Relaxed crystal structures

NaCuHf2Se5 (Cmcm), relaxed in HSE06:
{"group": "Cmcm", "cell": {"a": 3.803, "b": 13.979, "c": 16.307}, "sites": [["Na", "4c", 0, 0.0278, 0.25], ["Cu", "4c", 0, 0.3149, 0.25], ["Hf", "8f", 0, 0.2134, 0.5992], ["Se", "4c", 0, 0.7033, 0.25], ["Se", "8f", 0, 0.159, 0.0586], ["Se", "8f", 0, 0.4158, 0.1297]]}

NaCu3Se2 (P4/nmm), relaxed in HSE06:
{"group": "P4/nmm", "origin": 2, "cell": {"a": 4.11, "c": 12.702}, "sites": [["Cu", "2a", 0.75, 0.25, 0], ["Cu", "4f", 0.75, 0.25, 0.2322], ["Se", "2c", 0.25, 0.25, 0.1152], ["Se", "2c", 0.25, 0.25, 0.6494], ["Na", "2c", 0.25, 0.25, 0.4125]]}

Cu2Se (P43212), relaxed in HSE06:
{"group": "P4_32_12", "cell": {"a": 4.276, "c": 11.165}, "sites": [["Se", "4a", 0.0784, 0.0784, 0], ["Cu", "8b", 0.4192, -0.087, 0.1676]]}

NaCu3Se2 (R3m), relaxed in HSE06:
{"group": "R3m", "cell": {"a": 4.099, "c": 23.088}, "sites": [["Se", "3a", 0, 0, 0], ["Se", "3a", 0, 0, 0.4958], ["Cu", "3a", 0, 0, 0.3756], ["Cu", "3a", 0, 0, 0.1001], ["Cu", "3a", 0, 0, 0.8069], ["Na", "3a", 0, 0, 0.254]]}

NaCu3Se2 (P2/c), relaxed in HSE06:
{"group": "P2/c", "cell": {"a": 7.797, "b": 4.672, "c": 7.531, "beta": 114.12}, "sites": [["Na", "2e", 0, 0.2869, 0.25], ["Cu", "2b", 0.5, 0.5, 0], ["Cu", "4g", 0.3785, 0.0226, 0.3211], ["Se", "4g", 0.2497, 0.2323, 0.006]]}

NaCu5Se3 (P4/nmm), relaxed in HSE06:
{"group": "P4/nmm", "origin": 2, "cell": {"a": 4.129, "c": 18.389}, "sites": [["Cu", "2a", 0.75, 0.25, 0], ["Cu", "4f", 0.75, 0.25, 0.158], ["Cu", "4f", 0.75, 0.25, 0.3168], ["Se", "2c", 0.25, 0.25, 0.0789], ["Se", "2c", 0.25, 0.25, 0.7634], ["Se", "2c", 0.25, 0.25, 0.3976], ["Na", "2c", 0.25, 0.25, 0.5598]]}

Na2Cu8Se5 (I4/mmm), relaxed in HSE06:
{"group": "I4/mmm", "cell": {"a": 4.108, "c": 31.248}, "sites": [["Se", "2a", 0, 0, 0], ["Cu", "8g", 0, 0.5, 0.047], ["Se", "4e", 0, 0, 0.4063], ["Cu", "8g", 0, 0.5, 0.1413], ["Se", "4e", 0, 0, 0.1893], ["Na", "4e", 0, 0, 0.2854]]}

Na2Cu8Se5 (C2), relaxed in HSE06:
{"group": "C2", "cell": {"a": 6.001, "b": 5.931, "c": 15.493, "beta": 98.56}, "sites": [["Se", "2a", 0, 0.06, 0], ["Cu", "4c", 0.2907, 0.1596, 0.1202], ["Cu", "4c", 0.1856, 0.7265, 0.0626], ["Se", "4c", 0.1377, 0.496, 0.1884], ["Cu", "4c", 0.4081, 0.2554, 0.2921], ["Cu", "4c", 0.825, 0.3326, 0.2545], ["Se", "4c", 0.1918, 0.0045, 0.3799], ["Na", "4c", 0.2882, 0.0045, 0.5735]]}

Na2Cu8Se5 (P3m1), relaxed in HSE06:
{"group": "P3m1", "cell": {"a": 4.144, "c": 18.541}, "sites": [["Se", "1a", 0, 0, 0], ["Se", "1b", "1/3", "2/3", 0.1965], ["Se", "1c", "2/3", "1/3", 0.3699], ["Se", "1a", 0, 0, 0.5696], ["Se", "1b", "1/3", "2/3", 0.7877], ["Cu", "1b", "1/3", "2/3", 0.0264], ["Cu", "1a", 0, 0, 0.1279], ["Cu", "1c", "2/3", "1/3", 0.1796], ["Cu", "1b", "1/3", "2/3", 0.329], ["Cu", "1a", 0, 0, 0.4219], ["Cu", "1c", "2/3", "1/3", 0.4964], ["Cu", "1b", "1/3", "2/3", 0.5471], ["Cu", "1a", 0, 0, 0.7929], ["Na", "1c", "2/3", "1/3", 0.6862], ["Na", "1c", "2/3", "1/3", 0.907]]}
